Relaxed structures: P-6m2 NbN(10-10) on Fm-3m Pd(100)

8 cells of NbN(10-10) on 9 of Pd(100), with [1-21-3] along [011]; the film is strained by +1.8% and −0.9% in the plane and −0.1% along its normal. The learned potential PET-MAD placed the film on the substrate, for up to three pairs of terminations. DFT then relaxed up to 6 Å on each side of the interface, with the rest of the substrate held and the rest of the film rigid, and the same atoms of each slab alone.

The interface (40 N, 40 Nb and 54 Pd atoms), relaxed in r2SCAN+rVV10:
134
Lattice="8.2673 0 0 0 8.2673 0 0 0 35.84" pbc="T T F"
Pd 1.38 1.379 6.667
Pd 4.136 1.379 6.667
Pd 6.891 1.379 6.667
Pd 1.38 4.134 6.667
Pd 4.136 4.134 6.667
Pd 6.891 4.134 6.667
Pd 1.38 6.89 6.667
Pd 4.136 6.89 6.667
Pd 6.891 6.89 6.667
Pd 0.001 0 8.586
Pd 2.757 0 8.586
Pd 5.512 0 8.586
Pd 0.001 2.756 8.586
Pd 2.757 2.756 8.586
Pd 5.512 2.756 8.586
Pd 0.001 5.512 8.586
Pd 2.757 5.512 8.586
Pd 5.512 5.512 8.586
Pd 1.379 1.379 10.518
Pd 4.135 1.379 10.518
Pd 6.891 1.379 10.518
Pd 1.379 4.135 10.518
Pd 4.135 4.135 10.518
Pd 6.891 4.135 10.518
Pd 1.379 6.89 10.518
Pd 4.135 6.89 10.518
Pd 6.891 6.89 10.518
Pd 2.725 2.725 12.442
Pd 5.509 2.76 12.437
Pd 2.761 5.509 12.437
Pd 5.545 5.544 12.442
Pd 0.002 0.001 12.463
Pd 5.524 0.009 12.451
Pd 8.26 2.748 12.45
Pd 0.01 5.524 12.451
Pd 2.749 8.259 12.45
Pd 4.134 4.133 14.292
Pd 4.072 1.363 14.379
Pd 6.876 1.395 14.381
Pd 1.365 4.071 14.379
Pd 6.903 4.201 14.378
Pd 1.397 6.875 14.382
Pd 4.204 6.902 14.378
Pd 1.338 1.338 14.514
Pd 6.939 6.936 14.525
Pd 5.404 2.861 16.248
Pd 2.865 5.404 16.249
Pd 5.48 0.158 16.42
Pd 2.705 2.706 16.391
Pd 8.108 2.8 16.416
Pd 0.161 5.476 16.42
Pd 5.563 5.559 16.393
Pd 2.804 8.109 16.416
Pd 0.014 0.01 16.5
N 5.175 0.994 18.339
N 3.079 3.072 18.349
N 7.257 3.077 18.337
N 1 5.168 18.339
N 5.18 5.173 18.349
N 3.083 7.251 18.336
N 0.995 0.988 18.394
N 7.258 7.252 18.402
Nb 5.168 3.083 18.942
Nb 3.089 5.162 18.943
Nb 3.086 1.018 18.983
Nb 7.23 1.019 19.009
Nb 1.025 3.08 18.983
Nb 7.232 5.165 18.985
Nb 1.026 7.224 19.009
Nb 5.171 7.226 18.985
N 4.131 2.055 20.701
N 8.26 2.059 20.721
N 2.061 4.124 20.7
N 6.196 4.12 20.701
N 4.126 6.19 20.701
N 8.265 6.186 20.723
N 2.065 8.253 20.721
N 6.192 8.258 20.723
Nb 4.129 4.122 21.544
Nb 2.063 2.056 21.558
Nb 6.191 2.06 21.558
Nb 8.262 4.122 21.558
Nb 2.067 6.184 21.558
Nb 6.194 6.188 21.559
Nb 4.128 8.256 21.558
Nb 8.262 8.256 21.569
N 1.029 1.022 23.262
N 5.163 1.022 23.262
N 3.096 3.089 23.262
N 7.23 3.089 23.262
N 1.029 5.155 23.262
N 5.163 5.155 23.262
N 3.096 7.222 23.262
N 7.23 7.222 23.262
Nb 3.094 1.023 24.113
Nb 7.227 1.023 24.113
Nb 1.027 3.09 24.113
Nb 5.16 3.09 24.113
Nb 3.094 5.156 24.113
Nb 7.227 5.156 24.113
Nb 1.027 7.223 24.113
Nb 5.16 7.223 24.113
N 4.124 2.058 25.81
N 8.258 2.058 25.81
N 2.058 4.125 25.81
N 6.191 4.125 25.81
N 4.124 6.191 25.81
N 8.258 6.191 25.81
N 2.058 8.258 25.81
N 6.191 8.258 25.81
Nb 2.058 2.058 26.671
Nb 6.192 2.058 26.671
Nb 4.125 4.125 26.671
Nb 8.259 4.125 26.671
Nb 2.058 6.191 26.671
Nb 6.192 6.191 26.671
Nb 4.125 8.258 26.671
Nb 8.259 8.258 26.671
N 1.027 1.024 28.353
N 5.161 1.024 28.353
N 3.094 3.091 28.353
N 7.228 3.091 28.353
N 1.027 5.157 28.353
N 5.161 5.157 28.353
N 3.094 7.224 28.353
N 7.228 7.224 28.353
Nb 3.096 1.028 29.189
Nb 7.23 1.028 29.189
Nb 1.029 3.095 29.189
Nb 5.163 3.095 29.189
Nb 3.096 5.162 29.189
Nb 7.23 5.162 29.189
Nb 1.029 7.229 29.189
Nb 5.163 7.229 29.189

The strained slab of P-6m2 NbN(10-10) alone (40 N and 40 Nb atoms), relaxed in r2SCAN+rVV10:
80
Lattice="8.2673 0 0 0 8.2673 0 0 0 24" pbc="T T F"
N 1.03 1.022 6.611
N 5.163 1.022 6.611
N 3.096 3.088 6.611
N 7.23 3.088 6.611
N 1.03 5.155 6.611
N 5.163 5.155 6.611
N 3.096 7.222 6.611
N 7.23 7.222 6.611
Nb 3.096 1.022 7.19
Nb 7.23 1.022 7.19
Nb 1.03 3.089 7.19
Nb 5.163 3.089 7.19
Nb 3.096 5.155 7.19
Nb 7.23 5.155 7.19
Nb 1.03 7.222 7.19
Nb 5.163 7.222 7.19
N 4.13 2.055 8.96
N 8.263 2.055 8.96
N 2.063 4.122 8.96
N 6.197 4.122 8.96
N 4.13 6.189 8.96
N 8.263 6.189 8.96
N 2.063 8.255 8.96
N 6.197 8.255 8.96
Nb 2.063 2.055 9.793
Nb 6.197 2.055 9.793
Nb 4.13 4.122 9.793
Nb 8.263 4.122 9.793
Nb 2.063 6.189 9.793
Nb 6.197 6.189 9.793
Nb 4.13 8.255 9.793
Nb 8.263 8.255 9.793
N 1.03 1.021 11.502
N 5.164 1.021 11.502
N 3.097 3.088 11.502
N 7.231 3.088 11.502
N 1.03 5.155 11.502
N 5.164 5.155 11.502
N 3.097 7.222 11.502
N 7.231 7.222 11.502
Nb 3.094 1.022 12.353
Nb 7.228 1.022 12.353
Nb 1.028 3.089 12.353
Nb 5.161 3.089 12.353
Nb 3.094 5.156 12.353
Nb 7.228 5.156 12.353
Nb 1.028 7.223 12.353
Nb 5.161 7.223 12.353
N 4.125 2.057 14.051
N 8.259 2.057 14.051
N 2.058 4.124 14.051
N 6.192 4.124 14.051
N 4.125 6.191 14.051
N 8.259 6.191 14.051
N 2.058 8.258 14.051
N 6.192 8.258 14.051
Nb 2.059 2.057 14.912
Nb 6.193 2.057 14.912
Nb 4.126 4.124 14.912
Nb 8.259 4.124 14.912
Nb 2.059 6.191 14.912
Nb 6.193 6.191 14.912
Nb 4.126 8.258 14.912
Nb 8.259 8.258 14.912
N 1.028 1.024 16.594
N 5.162 1.024 16.594
N 3.095 3.09 16.594
N 7.228 3.09 16.594
N 1.028 5.157 16.594
N 5.162 5.157 16.594
N 3.095 7.224 16.594
N 7.228 7.224 16.594
Nb 3.097 1.028 17.43
Nb 7.231 1.028 17.43
Nb 1.03 3.095 17.43
Nb 5.164 3.095 17.43
Nb 3.097 5.162 17.43
Nb 7.231 5.162 17.43
Nb 1.03 7.229 17.43
Nb 5.164 7.229 17.43
